Relaxed structures: P63/mmc Mg(10-10) on P63/mmc NiAs(10-11)

4 cells of Mg(10-10) on 3 of NiAs(10-11), with [1-210] along [2-1-1-3]; the film is strained by −1.4% and −2.2% in the plane and +1.2% along its normal. The learned potential PET-MAD placed the film on the substrate, for up to three pairs of terminations. DFT then relaxed up to 6 Å on each side of the interface, with the rest of the substrate held and the rest of the film rigid, and the same atoms of each slab alone.

The interface (As30Mg40Ni30), relaxed in r2SCAN+rVV10:
100
Lattice="1.7967 5.8887 0 -8.9837 5.8887 0 0 0 38.4" pbc="T T F"
As -0.002 0.065 6.687
As -5.392 5.954 6.687
As -1.799 5.954 6.687
Ni -1.799 1.597 7.14
As -3.595 3.06 7.079
As -0.001 3.06 7.079
Ni -7.189 7.486 7.14
Ni -3.595 7.486 7.14
As -5.391 8.949 7.079
Ni -7.19 5.225 8.191
Ni -3.597 5.225 8.191
Ni -0.003 5.225 8.191
As -1.796 1.436 9.398
As -7.186 7.325 9.398
As -3.592 7.325 9.398
Ni -3.593 3.064 9.529
Ni 0.001 3.064 9.529
Ni -5.389 8.953 9.529
As -5.391 4.718 9.692
As -1.797 4.718 9.692
As -7.187 10.607 9.692
Ni -0.002 0.958 10.906
Ni -5.392 6.847 10.906
Ni -1.799 6.847 10.906
As -3.594 3.112 11.951
As 0 3.112 11.951
As -5.39 9.001 11.951
Ni -5.39 4.721 12.171
Ni -1.797 4.721 12.171
Ni -7.187 10.61 12.171
As -7.187 6.331 12.391
As -3.594 6.331 12.391
As 0 6.331 12.391
Ni -1.725 2.6 13.512
Ni -7.251 8.459 13.467
Ni -3.614 8.522 13.502
As -1.807 4.734 14.605
As -5.38 4.771 14.6
As -7.163 10.594 14.647
Ni -3.569 6.348 14.695
Ni -7.151 6.333 14.811
Ni -0.054 6.342 14.834
As -5.446 8.038 14.983
As -1.781 8.059 14.968
As 0.016 1.96 15.123
Ni -0.01 4.116 16.069
Ni -5.299 10.129 16.143
Ni -3.679 4.34 16.248
As -3.611 6.682 16.967
As -0.069 6.215 17.275
As -7.087 6.249 17.426
Ni -1.711 7.94 17.366
Ni -5.549 8.002 17.377
As -1.802 3.599 17.532
Ni -0.061 2.028 17.592
As -3.628 9.434 17.799
Ni -2.178 5.66 18.403
Ni -4.901 5.694 18.466
As -7.306 9.246 18.454
Ni -7.202 11.542 18.595
Mg -0.405 6.791 19.853
Mg -5.397 7.919 19.92
Mg -1.26 3.842 20.048
Mg -6.685 5.054 19.983
Mg -4.287 3.086 20.287
Mg -8.375 7.441 20.502
Mg -3.389 5.945 20.734
Mg -7.488 10.392 20.97
Mg -1.872 2.262 22.557
Mg -5.957 6.593 22.625
Mg -4.965 9.496 22.615
Mg -0.962 5.219 22.712
Mg -3.883 4.423 23.53
Mg -8.817 5.926 23.626
Mg -2.999 7.374 23.559
Mg -7.932 8.843 23.589
Mg -1.417 3.699 25.428
Mg -6.358 5.171 25.428
Mg -0.518 6.643 25.428
Mg -5.46 8.115 25.428
Mg -4.337 2.962 26.373
Mg -3.438 5.906 26.373
Mg -8.379 7.378 26.373
Mg -7.481 10.322 26.373
Mg -1.864 2.225 28.204
Mg -0.966 5.169 28.204
Mg -5.907 6.641 28.204
Mg -5.008 9.586 28.204
Mg -3.886 4.433 29.116
Mg -8.826 5.905 29.116
Mg -2.987 7.377 29.116
Mg -7.928 8.849 29.116
Mg -1.414 3.691 31.009
Mg -6.355 5.163 31.009
Mg -0.516 6.636 31.009
Mg -5.457 8.108 31.009
Mg -4.333 2.955 31.843
Mg -3.435 5.9 31.843
Mg -8.376 7.372 31.843
Mg -7.477 10.316 31.843

The strained slab of P63/mmc Mg(10-10) alone (Mg40), relaxed in r2SCAN+rVV10:
40
Lattice="1.7967 5.8887 0 -8.9837 5.8887 0 0 0 25.6" pbc="T T F"
Mg -1.421 3.689 6.787
Mg -6.362 5.161 6.787
Mg -0.522 6.633 6.787
Mg -5.463 8.105 6.787
Mg -4.341 2.953 7.639
Mg -3.442 5.897 7.639
Mg -8.383 7.369 7.639
Mg -7.485 10.313 7.639
Mg -1.871 2.218 9.558
Mg -0.973 5.162 9.558
Mg -5.914 6.634 9.558
Mg -5.016 9.579 9.558
Mg -3.893 4.426 10.477
Mg -8.834 5.898 10.477
Mg -2.995 7.37 10.477
Mg -7.936 8.842 10.477
Mg -1.424 3.691 12.327
Mg -6.365 5.163 12.327
Mg -0.525 6.635 12.327
Mg -5.466 8.107 12.327
Mg -4.344 2.954 13.272
Mg -3.445 5.898 13.272
Mg -8.386 7.37 13.272
Mg -7.488 10.315 13.272
Mg -1.871 2.217 15.104
Mg -0.973 5.161 15.104
Mg -5.914 6.633 15.104
Mg -5.015 9.578 15.104
Mg -3.892 4.425 16.015
Mg -8.833 5.897 16.015
Mg -2.994 7.369 16.015
Mg -7.935 8.841 16.015
Mg -1.421 3.683 17.908
Mg -6.362 5.156 17.908
Mg -0.523 6.628 17.908
Mg -5.464 8.1 17.908
Mg -4.34 2.947 18.742
Mg -3.442 5.892 18.742
Mg -8.383 7.364 18.742
Mg -7.484 10.308 18.742

The interface (As30Mg40Ni30), relaxed in r2SCAN+rVV10:
100
Lattice="1.7967 5.8887 0 -8.9837 5.8887 0 0 0 38.4" pbc="T T F"
Ni -5.389 3.831 6.706
Ni -1.796 3.831 6.706
Ni -7.186 9.72 6.706
As 0.002 0.102 7.133
As -5.388 5.99 7.133
As -1.795 5.99 7.133
Ni -1.795 1.499 7.652
As -3.594 3.025 7.743
As -0.001 3.025 7.743
Ni -7.185 7.388 7.652
Ni -3.592 7.388 7.652
As -5.391 8.914 7.743
Ni -7.191 5.223 8.81
Ni -3.598 5.223 8.81
Ni -0.004 5.223 8.81
As -1.795 1.429 9.986
As -7.185 7.318 9.986
As -3.592 7.318 9.986
Ni -3.591 3.084 10.143
Ni 0.003 3.084 10.143
Ni -5.388 8.973 10.143
As -5.39 4.699 10.341
As -1.797 4.699 10.341
As -7.187 10.588 10.341
Ni 0 0.955 11.46
Ni -5.39 6.843 11.46
Ni -1.797 6.843 11.46
As -3.594 3.112 12.561
As 0 3.112 12.561
As -5.39 9.001 12.561
Ni -5.39 4.721 12.781
Ni -1.797 4.721 12.781
Ni -7.187 10.61 12.781
As -7.187 6.331 13.001
As -3.594 6.331 13.001
As 0 6.331 13.001
Ni -1.791 2.597 14.083
Ni -7.184 8.488 14.086
Ni -3.595 8.478 14.075
As -5.397 4.763 15.206
As -1.813 4.774 15.203
As -7.182 10.65 15.195
Ni -7.18 6.372 15.413
Ni -0.017 6.387 15.438
Ni -3.592 6.401 15.47
As 0.002 2.061 15.625
As -5.39 8.005 15.617
As -1.801 8.003 15.582
Ni 0.017 4.219 16.688
Ni -3.633 4.25 16.726
Ni -5.391 10.127 16.768
As -7.178 6.395 17.8
As 0.028 6.379 17.904
Ni -1.821 7.858 17.923
As -3.678 6.374 17.983
Ni -5.375 7.941 18
Ni 0.007 1.987 18.081
As -1.773 3.612 18.111
As -7.277 9.488 18.233
As -5.32 3.599 18.354
Mg -1.786 5.777 19.826
Mg -5.598 10.305 19.938
Mg -6.733 7.386 20.141
Mg -2.756 2.775 20.28
Mg -0.621 0.612 20.537
Mg 0.226 3.592 20.644
Mg -3.815 7.937 20.646
Mg -4.644 5.085 20.749
Mg -2.199 4.333 22.705
Mg -7.133 5.794 22.659
Mg -1.305 7.19 22.699
Mg -6.217 8.768 22.696
Mg -0.174 2.098 23.515
Mg -5.1 3.566 23.555
Mg 0.738 5.046 23.554
Mg -4.239 6.524 23.599
Mg -2.646 2.837 25.439
Mg -1.748 5.781 25.439
Mg -6.689 7.254 25.439
Mg -5.791 10.198 25.439
Mg -0.625 0.628 26.384
Mg 0.273 3.572 26.384
Mg -4.668 5.044 26.384
Mg -3.77 7.989 26.384
Mg -2.195 4.308 28.216
Mg -7.136 5.78 28.216
Mg -1.297 7.252 28.216
Mg -6.238 8.724 28.216
Mg -0.174 2.099 29.128
Mg -5.115 3.571 29.128
Mg 0.724 5.043 29.128
Mg -4.217 6.516 29.128
Mg -2.644 2.83 31.021
Mg -1.746 5.774 31.021
Mg -6.687 7.246 31.021
Mg -5.788 10.191 31.021
Mg -0.621 0.622 31.855
Mg 0.277 3.566 31.855
Mg -4.664 5.038 31.855
Mg -3.766 7.982 31.855
